Relaxed surfaces of NiNb2O6 (P42/mnm)

Miller indices refer to the conventional cell with roughly a = 4.8 Å, c = 9.2 Å. A slab's termination, or an adsorbate's site, needn't be the most stable one. Unless it was free, the lattice is the bulk crystal's, which may come from another functional.

A (100) slab with OH added as an adsorbate (1 H, 16 Nb, 8 Ni and 49 O atoms, net moment 1 μB), relaxed in r2SCAN with the first 36 atoms held:
74
Lattice="-9.4544 0 0 -4.7272 -9.0673 0 0 0 23.7812" pbc="T T F"
O -9.949 -7.482 6.091
O -5.221 -7.482 6.091
O -10.113 -4.534 6.083
O -5.386 -4.534 6.083
O -9.949 -1.585 6.091
O -5.221 -1.585 6.091
Nb -9.553 -6.061 7.117
Nb -4.826 -6.061 7.117
Nb -9.553 -3.006 7.117
Nb -4.826 -3.006 7.117
Ni -9.38 0 7.16
Ni -4.653 0 7.16
O -8.318 -4.534 7.841
O -3.591 -4.534 7.841
O -13.041 -7.465 7.986
O -8.314 -7.465 7.986
O -8.314 -1.602 7.986
O -3.587 -1.602 7.986
O -10.788 -6.065 8.529
O -6.061 -6.065 8.529
O -10.788 -3.002 8.529
O -6.061 -3.002 8.529
O -6.105 0 8.6
O -1.378 0 8.6
Nb -11.818 -7.537 9.459
Nb -7.091 -7.537 9.459
Ni -7.09 -4.534 9.459
Ni -2.363 -4.534 9.459
Nb -7.091 -1.53 9.459
Nb -2.364 -1.53 9.459
O -8.046 -6.099 10.414
O -3.319 -6.099 10.414
O -8.046 -2.968 10.414
O -3.319 -2.968 10.414
O -7.996 0 10.364
O -3.269 0 10.364
O -10.39 -7.487 10.889
O -5.667 -7.474 10.896
O -5.655 -4.501 10.917
O -5.648 -1.599 10.911
O -0.93 -1.561 10.889
O -10.394 -4.531 10.953
Nb -4.814 -5.921 11.726
Nb -9.486 -6.026 11.818
Nb -9.511 -3.004 11.847
Ni -4.756 -9.018 11.866
Ni -4.735 -0.02 11.87
Nb -4.568 -2.836 11.975
O -8.479 -4.53 12.689
O -3.748 -4.519 12.682
O -13.221 -7.495 12.799
O -8.485 -7.537 12.764
O -8.496 -1.52 12.811
O -3.632 -1.513 12.86
O -10.705 -6.153 13.308
O -6.036 -6.014 13.277
O -10.763 -2.975 13.269
O -6.022 -3.033 13.3
O -6.037 -8.925 13.401
O -6.038 -0.102 13.384
Nb -7.228 -7.551 14.127
Nb -11.964 -7.528 14.145
Ni -11.819 -4.556 14.106
Ni -6.918 -4.536 14.084
Nb -7.229 -1.532 14.174
Nb -2.201 -1.542 14.559
O -7.57 -5.955 15.076
O -7.571 -3.114 15.112
O -3.06 -2.992 15.144
O -7.787 -8.989 15.243
O -12.362 -6.134 15.204
O -7.681 -0.024 15.237
O -10.103 -1.585 15.646
H -9.748 -2.334 16.136

A (100) slab with OH added as an adsorbate (1 H, 16 Nb, 8 Ni and 49 O atoms, net moment 1 μB), relaxed in r2SCAN with the first 36 atoms held:
74
Lattice="-9.4544 0 0 -4.7272 -9.0673 0 0 0 23.7812" pbc="T T F"
O -9.949 -7.482 6.091
O -5.221 -7.482 6.091
O -10.113 -4.534 6.083
O -5.386 -4.534 6.083
O -9.949 -1.585 6.091
O -5.221 -1.585 6.091
Nb -9.553 -6.061 7.117
Nb -4.826 -6.061 7.117
Nb -9.553 -3.006 7.117
Nb -4.826 -3.006 7.117
Ni -9.38 0 7.16
Ni -4.653 0 7.16
O -8.318 -4.534 7.841
O -3.591 -4.534 7.841
O -13.041 -7.465 7.986
O -8.314 -7.465 7.986
O -8.314 -1.602 7.986
O -3.587 -1.602 7.986
O -10.788 -6.065 8.529
O -6.061 -6.065 8.529
O -10.788 -3.002 8.529
O -6.061 -3.002 8.529
O -6.105 0 8.6
O -1.378 0 8.6
Nb -11.818 -7.537 9.459
Nb -7.091 -7.537 9.459
Ni -7.09 -4.534 9.459
Ni -2.363 -4.534 9.459
Nb -7.091 -1.53 9.459
Nb -2.364 -1.53 9.459
O -8.046 -6.099 10.414
O -3.319 -6.099 10.414
O -8.046 -2.968 10.414
O -3.319 -2.968 10.414
O -7.996 0 10.364
O -3.269 0 10.364
O -10.399 -7.487 10.898
O -5.672 -7.478 10.923
O -5.674 -1.584 10.927
O -0.938 -1.575 10.885
O -10.421 -4.535 10.956
O -5.663 -4.539 10.988
Nb -9.475 -6.014 11.84
Nb -4.738 -6.044 11.838
Nb -9.464 -3.036 11.848
Nb -4.741 -3.021 11.847
Ni -9.466 -9.054 11.879
Ni -9.46 -0.015 11.869
O -8.504 -4.53 12.637
O -13.101 -7.556 12.726
O -3.711 -4.521 12.685
O -8.405 -7.517 12.759
O -8.421 -1.557 12.791
O -3.704 -1.535 12.783
O -10.685 -2.913 13.316
O -5.802 -6.168 13.42
O -10.654 -6.137 13.357
O -5.924 -2.976 13.372
O -5.962 -9.049 13.459
O -5.951 -0.004 13.493
Ni -11.727 -4.508 14.129
Nb -11.93 -7.531 14.164
Nb -7.177 -7.511 14.159
Nb -7.181 -1.523 14.196
Nb -2.468 -1.503 14.188
Ni -6.498 -4.504 14.638
O -12.517 -9.046 15.19
O -7.752 -9.019 15.205
O -12.415 -6.084 15.162
O -7.551 -6.043 15.167
O -2.814 -2.924 15.229
O -7.487 -2.897 15.308
H -4.46 -5.143 15.68
O -5.18 -4.487 15.825

A (100) slab (16 Nb, 8 Ni and 48 O atoms, net moment 2 μB), relaxed in r2SCAN with the first 36 atoms held:
72
Lattice="-9.4544 0 0 -4.7272 -9.0673 0 0 0 23.7812" pbc="T T F"
O -9.949 -7.482 6.091
O -5.221 -7.482 6.091
O -10.113 -4.534 6.083
O -5.386 -4.534 6.083
O -9.949 -1.585 6.091
O -5.221 -1.585 6.091
Nb -9.553 -6.061 7.117
Nb -4.826 -6.061 7.117
Nb -9.553 -3.006 7.117
Nb -4.826 -3.006 7.117
Ni -9.38 0 7.16
Ni -4.653 0 7.16
O -8.318 -4.534 7.841
O -3.591 -4.534 7.841
O -13.041 -7.465 7.986
O -8.314 -7.465 7.986
O -8.314 -1.602 7.986
O -3.587 -1.602 7.986
O -10.788 -6.065 8.529
O -6.061 -6.065 8.529
O -10.788 -3.002 8.529
O -6.061 -3.002 8.529
O -6.105 0 8.6
O -1.378 0 8.6
Nb -11.818 -7.537 9.459
Nb -7.091 -7.537 9.459
Ni -7.09 -4.534 9.459
Ni -2.363 -4.534 9.459
Nb -7.091 -1.53 9.459
Nb -2.364 -1.53 9.459
O -8.046 -6.099 10.414
O -3.319 -6.099 10.414
O -8.046 -2.968 10.414
O -3.319 -2.968 10.414
O -7.996 0 10.364
O -3.269 0 10.364
O -10.396 -7.494 10.891
O -5.67 -7.484 10.921
O -5.67 -1.583 10.923
O -0.943 -1.574 10.891
O -10.424 -4.534 10.953
O -5.648 -4.533 10.966
Nb -9.482 -6.026 11.844
Nb -4.735 -6.043 11.831
Nb -9.481 -3.042 11.845
Nb -4.734 -3.021 11.833
Ni -9.469 -9.054 11.882
Ni -0.014 -0.013 11.881
O -8.512 -4.534 12.649
O -3.713 -4.534 12.684
O -13.165 -7.535 12.78
O -8.425 -7.506 12.792
O -8.423 -1.561 12.79
O -3.709 -1.531 12.781
O -10.693 -6.15 13.323
O -10.69 -2.915 13.327
O -5.925 -6.062 13.352
O -5.924 -3.006 13.353
O -5.969 -9.035 13.474
O -5.968 -0.032 13.476
Ni -11.753 -4.535 14.149
Nb -11.937 -7.559 14.189
Nb -7.183 -7.507 14.189
Nb -7.184 -1.561 14.188
Nb -2.481 -1.51 14.191
Ni -6.745 -4.534 14.284
O -7.77 -9.029 15.212
O -12.324 -6.135 15.213
O -7.49 -6.043 15.212
O -7.494 -3.027 15.209
O -2.875 -2.936 15.209
O -7.775 -0.041 15.209

A (100) slab (16 Nb, 8 Ni and 48 O atoms), relaxed in HSE06+D4 with the first 36 atoms held:
72
Lattice="-9.4544 0 0 -4.7272 -9.0673 0 0 0 23.7812" pbc="T T F"
O -9.949 -7.482 6.091
O -5.221 -7.482 6.091
O -10.113 -4.534 6.083
O -5.386 -4.534 6.083
O -9.949 -1.585 6.091
O -5.221 -1.585 6.091
Nb -9.553 -6.061 7.117
Nb -4.826 -6.061 7.117
Nb -9.553 -3.006 7.117
Nb -4.826 -3.006 7.117
Ni -9.38 0 7.16
Ni -4.653 0 7.16
O -8.318 -4.534 7.841
O -3.591 -4.534 7.841
O -13.041 -7.465 7.986
O -8.314 -7.465 7.986
O -8.314 -1.602 7.986
O -3.587 -1.602 7.986
O -10.788 -6.065 8.529
O -6.061 -6.065 8.529
O -10.788 -3.002 8.529
O -6.061 -3.002 8.529
O -6.105 0 8.6
O -1.378 0 8.6
Nb -11.818 -7.537 9.459
Nb -7.091 -7.537 9.459
Ni -7.09 -4.534 9.459
Ni -2.363 -4.534 9.459
Nb -7.091 -1.53 9.459
Nb -2.364 -1.53 9.459
O -8.046 -6.099 10.414
O -3.319 -6.099 10.414
O -8.046 -2.968 10.414
O -3.319 -2.968 10.414
O -7.996 0 10.364
O -3.269 0 10.364
O -10.397 -7.472 10.87
O -5.669 -7.472 10.87
O -10.367 -4.534 10.95
O -5.64 -4.534 10.95
O -5.669 -1.595 10.87
O -0.942 -1.595 10.87
Nb -9.48 -6.039 11.815
Nb -4.753 -6.039 11.815
Nb -9.48 -3.028 11.815
Nb -4.753 -3.028 11.815
Ni -4.755 0 11.856
Ni -0.028 0 11.856
O -13.163 -7.505 12.743
O -8.436 -7.505 12.743
O -8.5 -4.534 12.676
O -3.773 -4.534 12.676
O -8.436 -1.562 12.743
O -3.709 -1.562 12.743
O -10.69 -6.157 13.265
O -5.963 -6.157 13.265
O -10.69 -2.91 13.265
O -5.963 -2.91 13.265
O -5.979 0 13.468
O -1.252 0 13.468
Nb -11.939 -7.551 14.14
Nb -7.212 -7.551 14.14
Ni -11.742 -4.534 14.146
Ni -7.015 -4.534 14.146
Nb -7.212 -1.516 14.14
Nb -2.484 -1.516 14.14
O -7.831 0 15.131
O -3.104 0 15.131
O -12.28 -6.159 15.196
O -7.552 -6.159 15.196
O -7.552 -2.908 15.196
O -2.825 -2.908 15.196

A (100) slab (8 Nb, 4 Ni and 24 O atoms), relaxed in RPBE with the first 21 atoms held:
36
Lattice="4.8306 0 0 0 9.118 0 0 0 23.9873" pbc="T T F"
O 4.395 1.604 6.082
O 4.196 4.559 6.102
O 4.395 7.514 6.082
Ni 0.083 0 7.204
Nb 4.741 3.02 7.16
Nb 4.741 6.098 7.16
O 1.155 4.559 7.887
O 1.163 1.627 8.062
O 1.163 7.491 8.062
O 3.464 3.003 8.56
O 3.464 6.115 8.56
O 3.407 0 8.663
Nb 2.415 1.55 9.536
Ni 2.416 4.559 9.537
Nb 2.415 7.568 9.536
O 1.505 0 10.447
O 1.435 2.968 10.517
O 1.435 6.15 10.517
O 3.85 1.591 10.97
O 3.92 4.559 11.04
O 3.85 7.527 10.97
Nb 4.791 3.031 11.947
Nb 4.791 6.087 11.947
Ni 4.788 0 12.004
O 0.965 4.559 12.838
O 1.009 1.566 12.945
O 1.009 7.552 12.945
O 3.534 2.939 13.408
O 3.534 6.179 13.408
O 3.534 0 13.631
Nb 2.285 1.539 14.338
Ni 2.473 4.559 14.289
Nb 2.285 7.579 14.338
O 1.719 0 15.385
O 1.973 2.958 15.422
O 1.973 6.16 15.422

A (100) slab with H added as an adsorbate (1 H, 16 Nb, 8 Ni and 48 O atoms, net moment 0.8 μB), relaxed in RPBE with the first 42 atoms held:
73
Lattice="-9.6613 0 0 -4.8306 -9.118 0 0 0 23.9873" pbc="T T F"
O -10.097 -7.514 6.082
O -5.266 -7.514 6.082
O -10.296 -4.559 6.102
O -5.466 -4.559 6.102
O -10.097 -1.604 6.082
O -5.266 -1.604 6.082
Nb -9.751 -6.098 7.16
Nb -4.92 -6.098 7.16
Nb -9.751 -3.02 7.16
Nb -4.92 -3.02 7.16
Ni -9.578 0 7.204
Ni -4.748 0 7.204
O -8.506 -4.559 7.887
O -3.676 -4.559 7.887
O -13.329 -7.491 8.062
O -8.498 -7.491 8.062
O -8.498 -1.627 8.062
O -3.668 -1.627 8.062
O -11.028 -6.115 8.56
O -6.197 -6.115 8.56
O -11.028 -3.003 8.56
O -6.197 -3.003 8.56
O -6.254 0 8.663
O -1.423 0 8.663
Nb -12.076 -7.568 9.536
Nb -7.246 -7.568 9.536
Ni -7.245 -4.559 9.537
Ni -2.415 -4.559 9.537
Nb -7.246 -1.55 9.536
Nb -2.415 -1.55 9.536
O -8.156 0 10.447
O -3.326 0 10.447
O -8.227 -6.15 10.517
O -3.396 -6.15 10.517
O -8.227 -2.968 10.517
O -3.396 -2.968 10.517
O -10.642 -7.527 10.97
O -5.811 -7.527 10.97
O -10.572 -4.559 11.04
O -5.741 -4.559 11.04
O -5.811 -1.591 10.97
O -0.981 -1.591 10.97
Ni -9.65 -9.115 11.9
Nb -9.65 -6.063 11.923
Nb -4.864 -6.058 11.931
Nb -9.69 -3.029 11.948
Nb -4.831 -3.028 11.961
Ni -0.032 -0.009 11.997
O -8.695 -4.575 12.816
O -3.876 -4.551 12.825
O -13.428 -7.591 12.926
O -8.635 -7.535 12.935
O -3.792 -1.571 12.937
O -8.624 -1.581 12.975
O -6.072 -6.205 13.427
O -10.927 -2.937 13.421
O -10.953 -9.075 13.467
O -10.934 -6.166 13.477
O -6.079 -2.916 13.492
O -1.256 -0.01 13.685
Nb -12.039 -7.673 14.148
Nb -7.347 -7.592 14.327
Nb -2.52 -1.547 14.346
Ni -7.118 -4.618 14.354
Ni -11.9 -4.526 14.392
Nb -7.372 -1.643 14.381
O -7.832 -3.008 15.443
O -7.741 0.001 15.378
O -3.153 -0.008 15.353
O -12.43 -6.2 15.527
O -7.589 -6.229 15.495
O -2.788 -2.919 15.499
H -12.731 -6.206 16.446

A (100) slab with H added as an adsorbate (1 H, 16 Nb, 8 Ni and 48 O atoms, net moment 0.4 μB), relaxed in RPBE with the first 42 atoms held:
73
Lattice="-9.6613 0 0 -4.8306 -9.118 0 0 0 23.9873" pbc="T T F"
O -10.097 -7.514 6.082
O -5.266 -7.514 6.082
O -10.296 -4.559 6.102
O -5.466 -4.559 6.102
O -10.097 -1.604 6.082
O -5.266 -1.604 6.082
Nb -9.751 -6.098 7.16
Nb -4.92 -6.098 7.16
Nb -9.751 -3.02 7.16
Nb -4.92 -3.02 7.16
Ni -9.578 0 7.204
Ni -4.748 0 7.204
O -8.506 -4.559 7.887
O -3.676 -4.559 7.887
O -13.329 -7.491 8.062
O -8.498 -7.491 8.062
O -8.498 -1.627 8.062
O -3.668 -1.627 8.062
O -11.028 -6.115 8.56
O -6.197 -6.115 8.56
O -11.028 -3.003 8.56
O -6.197 -3.003 8.56
O -6.254 0 8.663
O -1.423 0 8.663
Nb -12.076 -7.568 9.536
Nb -7.246 -7.568 9.536
Ni -7.245 -4.559 9.537
Ni -2.415 -4.559 9.537
Nb -7.246 -1.55 9.536
Nb -2.415 -1.55 9.536
O -8.156 0 10.447
O -3.326 0 10.447
O -8.227 -6.15 10.517
O -3.396 -6.15 10.517
O -8.227 -2.968 10.517
O -3.396 -2.968 10.517
O -10.642 -7.527 10.97
O -5.811 -7.527 10.97
O -10.572 -4.559 11.04
O -5.741 -4.559 11.04
O -5.811 -1.591 10.97
O -0.981 -1.591 10.97
Ni -9.613 0 11.882
Ni -4.772 0 11.886
Nb -9.72 -6.073 11.956
Nb -4.833 -6.092 11.953
Nb -9.663 -3.025 11.953
Nb -4.889 -3.045 11.957
O -8.721 -4.553 12.844
O -3.891 -4.565 12.844
O -13.391 -7.516 12.877
O -8.561 -1.601 12.878
O -8.649 -7.58 12.954
O -3.818 -1.538 12.954
O -10.98 -6.189 13.414
O -6.152 -2.93 13.413
O -6.092 -6.221 13.487
O -10.923 -2.896 13.486
O -1.092 0 13.611
O -6.078 0.001 14.223
H -0.324 0.001 14.243
Nb -12.218 -7.602 14.401
Nb -7.402 -7.466 14.36
Ni -12.002 -4.638 14.366
Ni -7.171 -4.479 14.365
Nb -2.571 -1.651 14.361
Nb -7.388 -1.514 14.402
O -8.455 0 15.118
O -7.877 -6.109 15.419
O -3.045 -3.008 15.42
O -2.86 0 15.369
O -12.437 -6.27 15.588
O -7.601 -2.847 15.59

A (100) slab (16 Nb, 8 Ni and 48 O atoms), relaxed in RPBE with the first 42 atoms held:
72
Lattice="-9.6613 0 0 -4.8306 -9.118 0 0 0 23.9873" pbc="T T F"
O -10.097 -7.514 6.082
O -5.266 -7.514 6.082
O -10.296 -4.559 6.102
O -5.466 -4.559 6.102
O -10.097 -1.604 6.082
O -5.266 -1.604 6.082
Nb -9.751 -6.098 7.16
Nb -4.92 -6.098 7.16
Nb -9.751 -3.02 7.16
Nb -4.92 -3.02 7.16
Ni -9.578 0 7.204
Ni -4.748 0 7.204
O -8.506 -4.559 7.887
O -3.676 -4.559 7.887
O -13.329 -7.491 8.062
O -8.498 -7.491 8.062
O -8.498 -1.627 8.062
O -3.668 -1.627 8.062
O -11.028 -6.115 8.56
O -6.197 -6.115 8.56
O -11.028 -3.003 8.56
O -6.197 -3.003 8.56
O -6.254 0 8.663
O -1.423 0 8.663
Nb -12.076 -7.568 9.536
Nb -7.246 -7.568 9.536
Ni -7.245 -4.559 9.537
Ni -2.415 -4.559 9.537
Nb -7.246 -1.55 9.536
Nb -2.415 -1.55 9.536
O -8.156 0 10.447
O -3.326 0 10.447
O -8.227 -6.15 10.517
O -3.396 -6.15 10.517
O -8.227 -2.968 10.517
O -3.396 -2.968 10.517
O -10.642 -7.527 10.97
O -5.811 -7.527 10.97
O -10.572 -4.559 11.04
O -5.741 -4.559 11.04
O -5.811 -1.591 10.97
O -0.981 -1.591 10.97
Nb -9.7 -6.085 11.947
Nb -4.869 -6.086 11.947
Nb -9.702 -3.029 11.948
Nb -4.871 -3.03 11.947
Ni -9.703 -9.116 12.005
Ni -0.038 0.001 12.004
O -8.694 -4.559 12.837
O -3.865 -4.56 12.837
O -13.48 -7.551 12.943
O -8.651 -7.552 12.944
O -8.649 -1.567 12.942
O -3.819 -1.565 12.943
O -10.955 -6.177 13.41
O -6.125 -6.179 13.409
O -10.957 -2.939 13.408
O -6.123 -2.938 13.412
O -6.124 0 13.635
O -1.293 0.001 13.63
Nb -12.205 -7.578 14.338
Nb -7.374 -7.577 14.336
Ni -12.022 -4.56 14.29
Ni -7.189 -4.559 14.289
Nb -7.375 -1.538 14.338
Nb -2.544 -1.537 14.338
O -12.777 -9.116 15.382
O -7.939 -9.116 15.384
O -12.52 -6.159 15.423
O -7.687 -6.159 15.422
O -7.69 -2.956 15.421
O -2.859 -2.956 15.42

A (110) slab (32 Nb, 16 Ni and 96 O atoms), relaxed in r2SCAN+rVV10+U with the first 60 atoms held:
144
Lattice="9.0894 0 0 0 13.3413 0 0 0 27.4848" pbc="T T F"
Ni 0 0 12.075
Nb 3.014 0 12.075
Nb 6.075 0 12.075
O 2.97 1.986 12.075
O 6.12 1.986 12.075
O 0 2.061 12.075
Nb 1.53 3.335 12.075
Ni 4.545 3.335 12.075
Nb 7.559 3.335 12.075
O 0 4.61 12.075
O 2.97 4.685 12.075
O 6.12 4.685 12.075
Ni 0 6.671 12.075
Nb 3.014 6.671 12.075
Nb 6.075 6.671 12.075
O 0 8.731 12.075
O 2.97 8.657 12.075
O 6.12 8.657 12.075
Nb 1.53 10.006 12.075
Ni 4.545 10.006 12.075
Nb 7.559 10.006 12.075
O 0 11.281 12.075
O 2.97 11.355 12.075
O 6.12 11.355 12.075
O 4.545 0 13.349
O 4.545 6.671 13.349
O 1.575 0 13.424
O 7.514 0 13.424
O 1.575 6.671 13.424
O 7.514 6.671 13.424
O 1.575 3.335 14.061
O 4.545 3.335 14.135
O 7.514 3.335 14.061
O 1.575 10.006 14.061
O 4.545 10.006 14.135
O 7.514 10.006 14.061
Nb 1.53 0 15.41
Ni 4.545 0 15.41
Nb 7.559 0 15.41
O 0 1.275 15.41
O 2.97 1.349 15.41
O 6.12 1.349 15.41
Ni 0 3.335 15.41
Nb 3.014 3.335 15.41
Nb 6.075 3.335 15.41
O 2.97 5.321 15.41
O 6.12 5.321 15.41
O 0 5.396 15.41
Nb 1.53 6.671 15.41
Ni 4.545 6.671 15.41
Nb 7.559 6.671 15.41
O 0 7.945 15.41
O 2.97 8.02 15.41
O 6.12 8.02 15.41
Ni 0 10.006 15.41
Nb 3.014 10.006 15.41
Nb 6.075 10.006 15.41
O 2.97 11.992 15.41
O 6.12 11.992 15.41
O 0 12.067 15.41
O 4.545 3.335 7.417
O 4.545 10.006 7.417
O 1.558 3.334 7.494
O 7.532 3.334 7.494
O 1.558 10.005 7.494
O 7.532 10.005 7.494
O 0 1.231 8.555
O 2.95 1.264 8.551
O 6.139 1.264 8.551
Nb 2.998 3.335 8.551
Nb 6.091 3.335 8.551
O 0 5.439 8.556
O 2.95 5.405 8.553
O 6.14 5.405 8.553
O 0 7.901 8.555
O 2.95 7.935 8.551
O 6.139 7.935 8.551
Nb 2.999 10.006 8.551
Nb 6.091 10.006 8.551
O 0 12.11 8.556
O 2.95 12.076 8.553
O 6.14 12.076 8.553
Ni 0 3.336 8.724
Ni 0 10.006 8.724
Ni 4.545 -0.001 8.797
Ni 4.545 6.67 8.797
Nb 1.54 0 8.865
Nb 7.55 0 8.865
Nb 1.54 6.671 8.865
Nb 7.55 6.671 8.865
O 4.545 3.334 10.008
O 4.545 10.004 10.008
O 1.598 3.334 10.134
O 7.491 3.334 10.134
O 1.598 10.005 10.134
O 7.491 10.005 10.134
O 1.515 0.001 10.715
O 7.574 0.001 10.715
O 1.515 6.672 10.715
O 7.574 6.672 10.715
O 4.545 0 10.791
O 4.545 6.671 10.791
O 4.545 3.335 16.694
O 4.545 10.006 16.694
O 1.515 3.335 16.77
O 7.575 3.335 16.77
O 1.515 10.005 16.77
O 7.575 10.005 16.77
O 1.598 0 17.35
O 7.491 0 17.35
O 1.598 6.671 17.35
O 7.491 6.671 17.35
O 4.545 0 17.477
O 4.545 6.67 17.477
Nb 1.54 3.335 18.62
Nb 7.55 3.335 18.62
Nb 1.54 10.006 18.62
Nb 7.55 10.006 18.62
Ni 4.545 3.335 18.688
Ni 4.545 10.006 18.688
Ni 0 0 18.761
Ni 0 6.671 18.761
Nb 2.998 0 18.933
Nb 6.091 0 18.933
O 0 2.104 18.929
O 2.95 2.07 18.933
O 6.139 2.07 18.933
O 0 4.566 18.929
O 2.95 4.6 18.932
O 6.139 4.6 18.932
Nb 2.999 6.671 18.933
Nb 6.091 6.671 18.933
O 2.95 8.741 18.933
O 6.139 8.741 18.933
O 0 8.775 18.929
O 0 11.237 18.929
O 2.95 11.27 18.932
O 6.139 11.27 18.932
O 1.558 -0.001 19.991
O 7.532 -0.001 19.991
O 1.558 6.67 19.991
O 7.532 6.67 19.991
O 4.545 6.669 20.068
O 4.545 13.34 20.068

A (100) slab (16 Nb, 8 Ni and 48 O atoms), relaxed in r2SCAN+rVV10+U with the first 42 atoms held:
72
Lattice="4.7169 0 0 0 9.0894 0 0 0 33.1974" pbc="T T F"
O 1.457 0 11.604
O 1.404 2.97 11.657
O 1.404 6.12 11.657
O 3.763 1.575 12.107
O 3.763 7.514 12.107
O 3.816 4.545 12.16
Ni 0 0 13.061
Nb 0 3.014 13.061
Nb 0 6.075 13.061
O 0.954 1.575 14.015
O 0.901 4.545 13.962
O 0.954 7.514 14.015
O 3.26 0 14.518
O 3.313 2.97 14.465
O 3.313 6.12 14.465
Nb 2.358 1.53 15.419
Ni 2.358 4.545 15.419
Nb 2.358 7.559 15.419
O 1.457 0 16.321
O 1.404 2.97 16.374
O 1.404 6.12 16.374
O 3.763 1.575 16.824
O 3.763 7.514 16.824
O 3.816 4.545 16.877
Ni 0 0 17.778
Nb 0 3.014 17.778
Nb 0 6.075 17.778
O 0.954 1.575 18.732
O 0.901 4.545 18.679
O 0.954 7.514 18.732
O 3.26 0 19.235
O 3.313 2.97 19.182
O 3.313 6.12 19.182
Nb 2.358 1.53 20.136
Ni 2.358 4.545 20.136
Nb 2.358 7.559 20.136
O 1.457 0 21.038
O 1.404 2.97 21.09
O 1.404 6.12 21.09
O 3.763 1.575 21.541
O 3.763 7.514 21.541
O 3.816 4.545 21.593
O 4.222 1.599 7.32
O 3.981 4.545 7.349
O 4.222 7.49 7.32
Ni 0.069 0 8.389
Nb 4.589 3.018 8.357
Nb 4.589 6.071 8.357
O 1.114 4.545 9.048
O 1.113 1.606 9.246
O 1.113 7.484 9.246
O 3.324 0 9.842
O 3.367 2.99 9.77
O 3.367 6.099 9.77
Nb 2.333 1.511 10.71
Ni 2.333 4.545 10.668
Nb 2.333 7.578 10.71
Ni 4.692 0 22.529
Nb 4.691 3.033 22.488
Nb 4.691 6.056 22.488
O 1.009 1.555 23.427
O 0.966 4.545 23.355
O 1.009 7.535 23.427
O 3.471 2.939 23.951
O 3.471 6.15 23.951
O 3.472 0 24.149
Nb 2.23 1.526 24.841
Ni 2.428 4.545 24.809
Nb 2.23 7.563 24.841
O 1.623 0 25.849
O 1.863 2.945 25.877
O 1.863 6.144 25.877

A (101) slab (24 Nb, 12 Ni and 72 O atoms), relaxed in r2SCAN+rVV10+U with the first 48 atoms held:
108
Lattice="9.4337 0 0 0 10.2404 0 0 0 27.583" pbc="T T F"
O 3.763 2.508 11.577
O 8.48 2.508 11.577
O 3.313 7.628 11.577
O 8.029 7.628 11.577
Ni 0 4.345 11.698
Ni 4.717 4.345 11.698
Ni 2.358 9.466 11.698
Ni 7.075 9.466 11.698
O 1.404 1.063 11.82
O 6.121 1.063 11.82
O 0.954 6.183 11.82
O 5.671 6.183 11.82
O 3.26 5.016 12.991
O 7.977 5.016 12.991
O 3.816 10.137 12.991
O 8.532 10.137 12.991
Nb 0 1.67 13.087
Nb 4.717 1.67 13.087
Nb 2.358 6.79 13.087
Nb 7.075 6.79 13.087
O 0.954 3.387 13.271
O 5.671 3.387 13.271
O 1.404 8.507 13.271
O 6.121 8.507 13.271
O 3.313 2.356 14.312
O 8.029 2.356 14.312
O 3.763 7.476 14.312
O 8.48 7.476 14.312
Nb 2.358 4.073 14.496
Nb 7.075 4.073 14.496
Nb 0 9.194 14.496
Nb 4.717 9.194 14.496
O 0.901 0.727 14.591
O 5.618 0.727 14.591
O 1.457 5.847 14.591
O 6.174 5.847 14.591
O 3.763 4.68 15.763
O 8.48 4.68 15.763
O 3.313 9.801 15.763
O 8.029 9.801 15.763
Ni 2.358 1.398 15.885
Ni 7.075 1.398 15.885
Ni 0 6.518 15.885
Ni 4.717 6.518 15.885
O 1.404 3.235 16.006
O 6.121 3.235 16.006
O 0.954 8.355 16.006
O 5.671 8.355 16.006
O 8.792 0.42 7.278
O 7.717 5.54 7.278
O 0.964 3.893 7.622
O 6.112 9.014 7.622
Ni 0.036 2.227 7.724
Ni 7.04 7.347 7.724
O 7.897 2.877 8.735
O 8.612 7.997 8.735
O 3.185 2.884 8.894
Nb 7.353 4.764 8.861
O 3.891 8.004 8.894
Nb 9.156 9.884 8.861
O 1.045 1.12 9.036
Nb 1.994 4.466 9.01
O 6.031 6.24 9.036
Nb 5.081 9.586 9.01
O 5.656 1.197 9.149
O 1.419 6.318 9.149
O 3.386 0.109 10.074
O 7.942 0.236 10.095
O 3.69 5.229 10.074
O 8.567 5.356 10.095
Nb 2.514 1.745 10.247
Nb 4.561 6.865 10.247
Nb 6.887 2.061 10.337
O 6.124 3.767 10.321
Nb 0.189 7.181 10.337
O 0.951 8.887 10.321
O 1.298 3.576 10.446
O 5.777 8.697 10.446
O 8.496 2.1 17.055
O 8.013 7.22 17.055
O 3.698 2.025 17.185
O 3.377 7.145 17.185
Nb 4.606 3.62 17.274
Nb 0.12 4.048 17.301
Nb 2.47 8.741 17.274
Nb 6.955 9.168 17.301
O 1.407 0.419 17.394
O 6.036 0.474 17.445
O 5.668 5.539 17.394
O 1.039 5.594 17.445
Nb 9.425 1.105 18.263
Nb 7.084 6.226 18.263
O 3.353 4.539 18.486
O 3.722 9.659 18.486
O 8.168 4.784 18.641
O 8.341 9.904 18.641
O 5.53 2.851 18.774
O 1.545 7.971 18.774
O 0.692 2.846 18.86
O 6.383 7.966 18.86
Nb 4.56 1.18 19.107
Nb 2.516 6.3 19.107
Ni 2.281 3.525 19.847
Ni 4.794 8.645 19.847
O 3.16 1.872 20.046
O 3.916 6.992 20.046
O 5.471 0.159 20.299
O 1.604 5.279 20.299
